Relaxed structures: P63/mmc CuS(0001) on Pmmn CuTe(001)

10 cells of CuS(0001) on 10 of CuTe(001), with [14-50] along [110]; the film is strained by +4.3% and −0.1% in the plane and −0.9% along its normal. The learned potential PET-MAD placed the film on the substrate, for up to three pairs of terminations. DFT then relaxed up to 6 Å on each side of the interface, with the rest of the substrate held and the rest of the film rigid, and the same atoms of each slab alone.

The interface (100 Cu, 60 S and 40 Te atoms), relaxed in r2SCAN+rVV10:
200
Lattice="6.3897 7.9688 0 -12.7795 3.9844 0 0 0 40.32" pbc="T T F"
Te -11.184 3.971 6.666
Te -7.989 3.971 6.666
Te -4.795 3.971 6.666
Te -1.6 3.971 6.666
Te 1.595 3.971 6.666
Te -7.989 7.956 6.666
Te -4.795 7.956 6.666
Te -1.6 7.956 6.666
Te 1.595 7.956 6.666
Te 4.79 7.956 6.666
Cu -4.791 1.978 8.329
Cu -1.596 1.978 8.329
Cu -11.18 5.963 8.329
Cu -7.986 5.963 8.329
Cu -4.791 5.963 8.329
Cu -1.596 5.963 8.329
Cu 1.599 5.963 8.329
Cu -7.986 9.947 8.329
Cu -4.791 9.947 8.329
Cu -1.596 9.947 8.329
Cu -9.579 3.976 8.848
Cu -6.384 3.976 8.848
Cu -3.189 3.976 8.848
Cu 0.006 3.976 8.848
Cu -9.579 7.96 8.848
Cu -6.384 7.96 8.848
Cu -3.189 7.96 8.848
Cu 0.006 7.96 8.848
Cu 3.2 7.96 8.848
Cu -6.384 11.945 8.848
Te -3.198 1.985 10.501
Te -0.003 1.985 10.501
Te -9.587 5.969 10.501
Te -6.392 5.969 10.501
Te -3.198 5.969 10.501
Te -0.003 5.969 10.501
Te 3.192 5.969 10.501
Te -6.392 9.953 10.501
Te -3.198 9.953 10.501
Te -0.003 9.953 10.501
Te -11.16 3.989 13.596
Te -7.941 3.976 13.638
Te -4.786 3.963 13.643
Te -1.63 3.968 13.613
Te 1.6 3.977 13.603
Te -7.981 7.96 13.62
Te -4.787 7.992 13.601
Te -1.578 7.993 13.626
Te 1.591 7.953 13.639
Te 4.774 7.959 13.616
Cu -1.641 1.979 15.249
Cu -11.161 5.968 15.234
Cu -4.761 5.99 15.224
Cu -1.6 5.975 15.223
Cu 4.774 5.969 15.233
Cu -4.746 9.977 15.238
Cu -4.845 1.976 15.289
Cu -7.926 5.977 15.266
Cu 1.547 5.955 15.264
Cu -1.539 9.965 15.306
Cu -0.022 3.956 15.748
Cu -6.387 11.951 15.73
Cu -9.544 3.982 15.752
Cu -6.345 3.991 15.846
Cu -3.217 3.981 15.819
Cu -9.591 7.941 15.766
Cu -6.341 7.978 15.774
Cu -3.178 7.994 15.761
Cu -0.007 7.962 15.819
Cu 3.152 7.961 15.808
Te 0.052 1.968 17.403
Te -0.095 5.92 17.436
Te 3.174 5.923 17.426
Te -9.572 5.95 17.43
Te -3.215 6.033 17.444
Te -6.392 9.996 17.412
Te -3.152 1.966 17.482
Te -6.372 6.027 17.475
Te 0.044 9.931 17.532
Te -3.17 10.001 17.462
Cu 2.775 5.577 20.043
Cu -6.215 10.331 20.032
Cu -2.367 1.202 20.099
Cu 1.48 1.976 20.066
Cu -8.794 3.124 20.094
Cu -7.466 6.729 20.07
Cu 0.192 8.363 20.149
Cu -1.056 4.78 20.223
Cu -3.651 7.521 20.155
Cu -4.937 3.956 20.298
S -10.907 3.783 20.534
S -9.591 7.389 20.545
S -0.646 2.603 20.597
S -7.089 4.545 20.557
S -3.206 5.354 20.618
S 0.657 6.196 20.612
S 4.467 7.006 20.582
S -5.773 8.159 20.553
S -1.946 8.929 20.582
S -4.489 1.785 20.652
S -0.649 2.612 22.725
S -10.88 3.79 22.673
S -7.075 4.554 22.697
S -3.208 5.356 22.747
S 0.664 6.195 22.737
S 4.489 7.003 22.708
S -9.58 7.392 22.683
S -5.755 8.152 22.689
S -1.937 8.932 22.713
S -4.499 1.787 22.766
Cu -0.199 0.453 23.378
Cu -6.649 2.408 23.388
Cu -2.775 3.203 23.397
Cu 1.081 4.024 23.377
Cu -9.193 5.225 23.367
Cu -5.367 5.987 23.374
Cu -1.484 6.786 23.386
Cu 2.375 7.603 23.391
Cu -7.873 8.815 23.365
Cu -4.068 9.599 23.368
S -0.24 0.347 25.688
Cu -2.369 0.966 25.688
S -6.63 2.339 25.688
Cu -8.759 2.958 25.688
S -2.796 3.136 25.688
Cu -4.925 3.755 25.688
S 1.038 3.933 25.688
Cu -1.091 4.551 25.688
S -9.186 5.128 25.688
Cu 2.742 5.348 25.688
Cu -11.315 5.747 25.688
S -5.352 5.925 25.688
Cu -7.481 6.544 25.688
S -1.518 6.722 25.688
Cu -3.647 7.341 25.688
S 2.316 7.519 25.688
Cu 0.187 8.137 25.688
S -7.908 8.714 25.688
S -4.074 9.511 25.688
Cu -6.203 10.13 25.688
Cu -0.239 0.328 28.002
Cu -6.629 2.32 28.002
Cu -2.795 3.117 28.002
Cu 1.039 3.914 28.002
Cu -9.185 5.109 28.002
Cu -5.351 5.906 28.002
Cu -1.517 6.703 28.002
Cu 2.317 7.5 28.002
Cu -7.907 8.695 28.002
Cu -4.073 9.492 28.002
S -4.5 1.689 28.665
S -0.667 2.486 28.665
S -10.89 3.682 28.665
S -7.056 4.479 28.665
S -3.222 5.275 28.665
S 0.612 6.072 28.665
S 4.445 6.869 28.665
S -9.612 7.268 28.665
S -5.778 8.064 28.665
S -1.944 8.861 28.665
S -4.502 1.694 30.768
S -0.668 2.491 30.768
S -10.892 3.686 30.768
S -7.058 4.483 30.768
S -3.224 5.28 30.768
S 0.61 6.077 30.768
S 4.444 6.874 30.768
S -9.614 7.272 30.768
S -5.78 8.069 30.768
S -1.946 8.866 30.768
Cu -2.371 1.069 31.479
Cu 1.463 1.866 31.479
Cu -8.76 3.061 31.479
Cu -4.927 3.858 31.479
Cu -1.093 4.655 31.479
Cu 2.741 5.452 31.479
Cu -7.483 6.647 31.479
Cu -3.649 7.444 31.479
Cu 0.185 8.241 31.479
Cu -6.205 10.233 31.479
Cu -0.256 0.452 33.735
S -2.384 1.071 33.745
S 1.45 1.868 33.745
Cu -6.646 2.444 33.735
S -8.774 3.063 33.745
Cu -2.812 3.241 33.735
S -4.94 3.86 33.745
Cu 1.022 4.038 33.735
S -1.106 4.657 33.745
Cu -9.201 5.233 33.735
S 2.727 5.454 33.745
Cu -5.368 6.03 33.735
S -7.496 6.649 33.745
Cu -1.534 6.827 33.735
S -3.662 7.446 33.745
Cu 2.3 7.624 33.735
S 0.172 8.243 33.745
Cu -7.924 8.819 33.735
Cu -4.09 9.616 33.735
S -6.218 10.235 33.745

The strained slab of P63/mmc CuS(0001) alone (60 Cu and 60 S atoms), relaxed in r2SCAN+rVV10:
120
Lattice="6.3897 7.9688 0 -12.7795 3.9844 0 0 0 26.88" pbc="T T F"
Cu -2.467 1.128 6.747
Cu 1.367 1.925 6.747
Cu -8.856 3.12 6.747
Cu -5.023 3.917 6.747
Cu -1.189 4.714 6.747
Cu 2.644 5.511 6.748
Cu -7.578 6.707 6.748
Cu -3.744 7.503 6.747
Cu 0.089 8.3 6.747
Cu -6.301 10.292 6.747
S -4.595 1.742 6.912
S -0.761 2.538 6.912
S -10.985 3.734 6.912
S -7.152 4.532 6.912
S -3.317 5.327 6.913
S 0.516 6.124 6.913
S 4.35 6.921 6.913
S -9.707 7.32 6.913
S -5.873 8.117 6.913
S -2.039 8.914 6.912
S -4.605 1.743 9.082
S -0.771 2.54 9.082
S -10.995 3.736 9.082
S -7.162 4.532 9.082
S -3.328 5.329 9.083
S 0.506 6.126 9.082
S 4.34 6.923 9.082
S -9.717 7.321 9.083
S -5.883 8.119 9.083
S -2.049 8.915 9.082
Cu -0.357 0.376 9.777
Cu -6.745 2.368 9.777
Cu -2.911 3.165 9.777
Cu 0.922 3.962 9.777
Cu -9.302 5.157 9.777
Cu -5.469 5.954 9.777
Cu -1.637 6.753 9.777
Cu 2.197 7.549 9.777
Cu -8.023 8.745 9.777
Cu -4.19 9.541 9.777
S -0.225 0.348 12.058
Cu -2.354 0.966 12.058
S -6.615 2.34 12.058
Cu -8.744 2.959 12.058
S -2.781 3.137 12.058
Cu -4.91 3.755 12.058
S 1.053 3.934 12.058
Cu -1.077 4.552 12.058
S -9.171 5.129 12.058
Cu 2.757 5.349 12.058
Cu -11.3 5.748 12.058
S -5.337 5.926 12.058
Cu -7.466 6.545 12.058
S -1.503 6.723 12.058
Cu -3.632 7.341 12.058
S 2.331 7.52 12.058
Cu 0.201 8.138 12.058
S -7.893 8.715 12.058
S -4.059 9.512 12.058
Cu -6.188 10.131 12.058
Cu -0.224 0.329 14.372
Cu -6.614 2.321 14.372
Cu -2.78 3.118 14.372
Cu 1.054 3.915 14.372
Cu -9.17 5.11 14.372
Cu -5.336 5.907 14.372
Cu -1.502 6.704 14.372
Cu 2.332 7.501 14.372
Cu -7.892 8.696 14.372
Cu -4.058 9.493 14.372
S -4.485 1.69 15.034
S -0.652 2.487 15.034
S -10.875 3.682 15.034
S -7.041 4.479 15.034
S -3.207 5.276 15.034
S 0.626 6.073 15.034
S 4.46 6.87 15.034
S -9.597 7.268 15.034
S -5.763 8.065 15.034
S -1.929 8.862 15.034
S -4.487 1.695 17.137
S -0.653 2.492 17.137
S -10.877 3.687 17.137
S -7.043 4.484 17.137
S -3.209 5.281 17.137
S 0.625 6.078 17.137
S 4.459 6.875 17.137
S -9.599 7.273 17.137
S -5.765 8.07 17.137
S -1.931 8.867 17.137
Cu -2.356 1.07 17.848
Cu 1.478 1.867 17.848
Cu -8.746 3.062 17.848
Cu -4.912 3.859 17.848
Cu -1.078 4.656 17.848
Cu 2.756 5.453 17.848
Cu -7.468 6.648 17.848
Cu -3.634 7.445 17.848
Cu 0.2 8.242 17.848
Cu -6.19 10.234 17.848
Cu -0.241 0.453 20.105
S -2.369 1.072 20.115
S 1.464 1.869 20.115
Cu -6.631 2.445 20.105
S -8.759 3.064 20.115
Cu -2.797 3.242 20.105
S -4.925 3.861 20.115
Cu 1.037 4.039 20.105
S -1.091 4.658 20.115
Cu -9.187 5.234 20.105
S 2.742 5.455 20.115
Cu -5.353 6.031 20.105
S -7.481 6.65 20.115
Cu -1.519 6.828 20.105
S -3.647 7.447 20.115
Cu 2.315 7.625 20.105
S 0.187 8.244 20.115
Cu -7.909 8.82 20.105
Cu -4.075 9.617 20.105
S -6.203 10.236 20.115

The interface (100 Cu, 60 S and 40 Te atoms), relaxed in r2SCAN+rVV10:
200
Lattice="6.3897 7.9688 0 -12.7795 3.9844 0 0 0 40.32" pbc="T T F"
Te -11.184 3.971 6.503
Te -7.989 3.971 6.503
Te -4.795 3.971 6.503
Te -1.6 3.971 6.503
Te 1.595 3.971 6.503
Te -7.989 7.956 6.503
Te -4.795 7.956 6.503
Te -1.6 7.956 6.503
Te 1.595 7.956 6.503
Te 4.79 7.956 6.503
Cu -4.791 1.978 8.166
Cu -1.596 1.978 8.166
Cu -11.18 5.963 8.166
Cu -7.986 5.963 8.166
Cu -4.791 5.963 8.166
Cu -1.596 5.963 8.166
Cu 1.599 5.963 8.166
Cu -7.986 9.947 8.166
Cu -4.791 9.947 8.166
Cu -1.596 9.947 8.166
Cu -9.579 3.976 8.685
Cu -6.384 3.976 8.685
Cu -3.189 3.976 8.685
Cu 0.006 3.976 8.685
Cu -9.579 7.96 8.685
Cu -6.384 7.96 8.685
Cu -3.189 7.96 8.685
Cu 0.006 7.96 8.685
Cu 3.2 7.96 8.685
Cu -6.384 11.945 8.685
Te -3.198 1.985 10.338
Te -0.003 1.985 10.338
Te -9.587 5.969 10.338
Te -6.392 5.969 10.338
Te -3.198 5.969 10.338
Te -0.003 5.969 10.338
Te 3.192 5.969 10.338
Te -6.392 9.953 10.338
Te -3.198 9.953 10.338
Te -0.003 9.953 10.338
Te -11.198 3.959 13.414
Te -7.981 3.957 13.409
Te -4.79 3.979 13.431
Te -1.612 3.994 13.421
Te 1.597 3.992 13.409
Te -7.986 7.964 13.424
Te -4.811 7.957 13.431
Te -1.607 7.96 13.413
Te 1.617 7.969 13.424
Te 4.791 7.964 13.435
Cu 1.59 1.985 15.037
Cu -4.772 1.986 15.075
Cu -1.593 1.996 15.071
Cu -7.988 5.956 15.051
Cu -4.816 5.968 15.087
Cu -1.613 5.981 15.075
Cu 1.618 5.977 15.07
Cu -4.83 9.948 15.085
Cu -1.604 9.945 15.065
Cu -7.974 9.954 15.09
Cu -9.595 3.957 15.564
Cu -6.401 3.959 15.6
Cu -3.193 3.996 15.619
Cu 0.002 4.001 15.576
Cu -6.413 7.95 15.629
Cu -9.579 7.957 15.59
Cu -3.211 7.968 15.586
Cu 0.004 7.967 15.57
Cu 3.212 7.967 15.63
Cu 6.386 7.963 15.621
Te 0.026 2.024 17.232
Te -9.595 5.937 17.214
Te -0.019 5.994 17.234
Te -3.181 9.948 17.247
Te -3.175 2.009 17.27
Te -6.421 5.934 17.262
Te -3.216 6.004 17.263
Te 3.174 5.956 17.262
Te 0.015 9.927 17.252
Te -6.389 9.951 17.284
Cu -2.658 2.162 20.474
Cu 2.472 6.546 20.534
Cu -0.086 9.369 20.476
S -0.53 1.553 20.645
Cu 1.194 2.95 20.595
S -6.892 3.581 20.587
Cu -9.018 4.197 20.574
S -3.057 4.34 20.591
Cu -5.178 4.989 20.568
S 0.779 5.118 20.619
Cu -1.352 5.758 20.574
S 4.61 5.944 20.637
S -9.441 6.371 20.647
S -5.588 7.171 20.592
Cu -7.725 7.766 20.59
S -1.775 7.933 20.561
Cu -3.893 8.591 20.558
S 2.029 8.707 20.6
S -4.34 10.76 20.611
Cu -6.475 11.347 20.553
Cu -1.797 7.967 22.838
Cu -0.519 1.589 22.899
Cu -6.908 3.588 22.857
Cu -3.075 4.381 22.86
Cu 0.76 5.174 22.88
Cu 4.598 5.972 22.892
Cu -9.46 6.374 22.901
Cu -5.625 7.173 22.861
Cu 2.034 8.76 22.865
Cu -4.348 10.758 22.875
S -4.776 2.946 23.595
S -0.943 3.743 23.602
S 2.894 4.543 23.607
S -11.165 4.942 23.605
S -7.328 5.74 23.601
S -3.495 6.534 23.596
S 0.335 7.328 23.597
S 4.168 8.127 23.603
S -6.051 9.325 23.602
S -2.218 10.12 23.595
S -4.769 2.953 25.7
S -0.935 3.75 25.7
S 2.899 4.546 25.7
S -11.158 4.945 25.7
S -7.324 5.742 25.7
S -3.491 6.539 25.7
S 0.343 7.335 25.7
S 4.177 8.132 25.7
S -6.046 9.328 25.7
S -2.213 10.125 25.7
Cu -2.641 2.322 26.363
Cu 1.193 3.119 26.363
Cu -9.031 4.315 26.363
Cu -5.197 5.112 26.363
Cu -1.363 5.908 26.363
Cu 2.47 6.705 26.363
Cu -7.753 7.901 26.363
Cu -3.919 8.697 26.363
Cu -0.085 9.494 26.363
Cu -6.475 11.487 26.363
Cu -0.516 1.684 28.677
S -2.644 2.303 28.677
S 1.19 3.099 28.677
Cu -6.905 3.676 28.677
S -9.034 4.295 28.677
Cu -3.071 4.473 28.677
S -5.2 5.092 28.677
Cu 0.762 5.27 28.677
S -1.366 5.889 28.677
Cu 4.596 6.067 28.677
Cu -9.461 6.465 28.677
S 2.468 6.685 28.677
Cu -5.627 7.262 28.677
S -7.756 7.881 28.677
Cu -1.793 8.059 28.677
S -3.922 8.678 28.677
Cu 2.04 8.856 28.677
S -0.088 9.475 28.677
Cu -4.349 10.848 28.677
S -6.478 11.467 28.677
Cu -2.664 2.298 30.978
Cu 1.17 3.095 30.978
Cu -9.054 4.29 30.978
Cu -5.22 5.087 30.978
Cu -1.386 5.884 30.978
Cu 2.447 6.681 30.978
Cu -7.776 7.876 30.978
Cu -3.942 8.673 30.978
Cu -0.108 9.47 30.978
Cu -6.498 11.462 30.978
S -4.789 2.92 31.634
S -0.956 3.717 31.634
S 2.878 4.514 31.634
S -11.179 4.913 31.634
S -7.345 5.71 31.634
S -3.511 6.506 31.634
S 0.322 7.303 31.634
S 4.156 8.1 31.634
S -6.067 9.296 31.634
S -2.233 10.092 31.634
S -4.795 2.857 33.816
S -0.961 3.654 33.816
S 2.873 4.451 33.816
S -11.184 4.849 33.816
S -7.351 5.646 33.816
S -3.517 6.443 33.816
S 0.317 7.24 33.816
S 4.151 8.037 33.816
S -6.073 9.232 33.816
S -2.239 10.029 33.816
Cu -0.534 1.484 33.965
Cu -6.923 3.476 33.965
Cu -3.089 4.273 33.965
Cu 0.744 5.069 33.965
Cu 4.578 5.866 33.965
Cu -9.479 6.265 33.965
Cu -5.645 7.062 33.965
Cu -1.812 7.859 33.965
Cu 2.022 8.655 33.965
Cu -4.367 10.648 33.965

The strained slab of P63/mmc CuS(0001) alone (60 Cu and 60 S atoms), relaxed in r2SCAN+rVV10:
120
Lattice="6.3897 7.9688 0 -12.7795 3.9844 0 0 0 26.88" pbc="T T F"
S -0.507 1.588 6.734
S -6.896 3.58 6.734
S -3.062 4.377 6.734
S 0.772 5.174 6.734
S 4.605 5.97 6.734
S -9.452 6.369 6.734
S -5.618 7.166 6.734
S -1.785 7.963 6.734
S 2.049 8.76 6.734
S -4.34 10.752 6.734
Cu -2.636 2.206 6.773
Cu 1.198 3.003 6.772
Cu -9.026 4.199 6.772
Cu -5.192 4.995 6.772
Cu -1.358 5.792 6.772
Cu 2.476 6.589 6.773
Cu -7.748 7.784 6.772
Cu -3.914 8.581 6.772
Cu -0.081 9.378 6.773
Cu -6.47 11.37 6.772
Cu -0.515 1.605 9.005
Cu -6.905 3.597 9.005
Cu -3.071 4.394 9.005
Cu 0.763 5.191 9.005
Cu 4.597 5.988 9.005
Cu -9.461 6.386 9.005
Cu -5.627 7.183 9.005
Cu -1.793 7.98 9.005
Cu 2.041 8.777 9.005
Cu -4.349 10.769 9.005
S -4.774 2.963 9.752
S -0.941 3.76 9.752
S 2.893 4.557 9.751
S -11.164 4.955 9.751
S -7.33 5.752 9.751
S -3.496 6.549 9.752
S 0.338 7.346 9.752
S 4.171 8.143 9.751
S -6.052 9.338 9.751
S -2.218 10.135 9.751
S -4.769 2.975 11.848
S -0.935 3.772 11.848
S 2.899 4.568 11.848
S -11.159 4.967 11.848
S -7.325 5.764 11.848
S -3.491 6.56 11.848
S 0.343 7.357 11.848
S 4.177 8.154 11.848
S -6.047 9.35 11.848
S -2.213 10.146 11.848
Cu -2.642 2.344 12.511
Cu 1.192 3.141 12.511
Cu -9.031 4.337 12.511
Cu -5.198 5.133 12.511
Cu -1.364 5.93 12.511
Cu 2.47 6.727 12.511
Cu -7.753 7.922 12.511
Cu -3.92 8.719 12.511
Cu -0.086 9.516 12.511
Cu -6.475 11.508 12.511
Cu -0.516 1.706 14.826
S -2.644 2.325 14.825
S 1.19 3.121 14.825
Cu -6.906 3.698 14.826
S -9.034 4.317 14.825
Cu -3.072 4.495 14.826
S -5.2 5.114 14.825
Cu 0.762 5.292 14.826
S -1.366 5.91 14.825
Cu 4.596 6.089 14.826
Cu -9.462 6.487 14.826
S 2.468 6.707 14.825
Cu -5.628 7.284 14.826
S -7.756 7.903 14.825
Cu -1.794 8.081 14.826
S -3.922 8.7 14.825
Cu 2.04 8.878 14.826
S -0.088 9.496 14.825
Cu -4.35 10.87 14.826
S -6.478 11.489 14.825
Cu -2.665 2.32 17.126
Cu 1.169 3.117 17.126
Cu -9.054 4.312 17.126
Cu -5.221 5.109 17.126
Cu -1.387 5.906 17.126
Cu 2.447 6.703 17.126
Cu -7.776 7.898 17.126
Cu -3.943 8.695 17.126
Cu -0.109 9.492 17.126
Cu -6.498 11.484 17.126
S -4.79 2.942 17.782
S -0.956 3.739 17.782
S 2.878 4.536 17.782
S -11.18 4.935 17.782
S -7.346 5.731 17.782
S -3.512 6.528 17.782
S 0.322 7.325 17.782
S 4.156 8.122 17.782
S -6.068 9.318 17.782
S -2.234 10.114 17.782
S -4.795 2.879 19.965
S -0.961 3.676 19.965
S 2.873 4.473 19.965
S -11.185 4.871 19.965
S -7.351 5.668 19.965
S -3.517 6.465 19.965
S 0.317 7.262 19.965
S 4.151 8.059 19.965
S -6.073 9.254 19.965
S -2.239 10.051 19.965
Cu -0.534 1.505 20.113
Cu -6.924 3.498 20.113
Cu -3.09 4.295 20.113
Cu 0.744 5.091 20.113
Cu 4.578 5.888 20.113
Cu -9.48 6.287 20.113
Cu -5.646 7.084 20.113
Cu -1.812 7.88 20.113
Cu 2.022 8.677 20.113
Cu -4.368 10.67 20.113
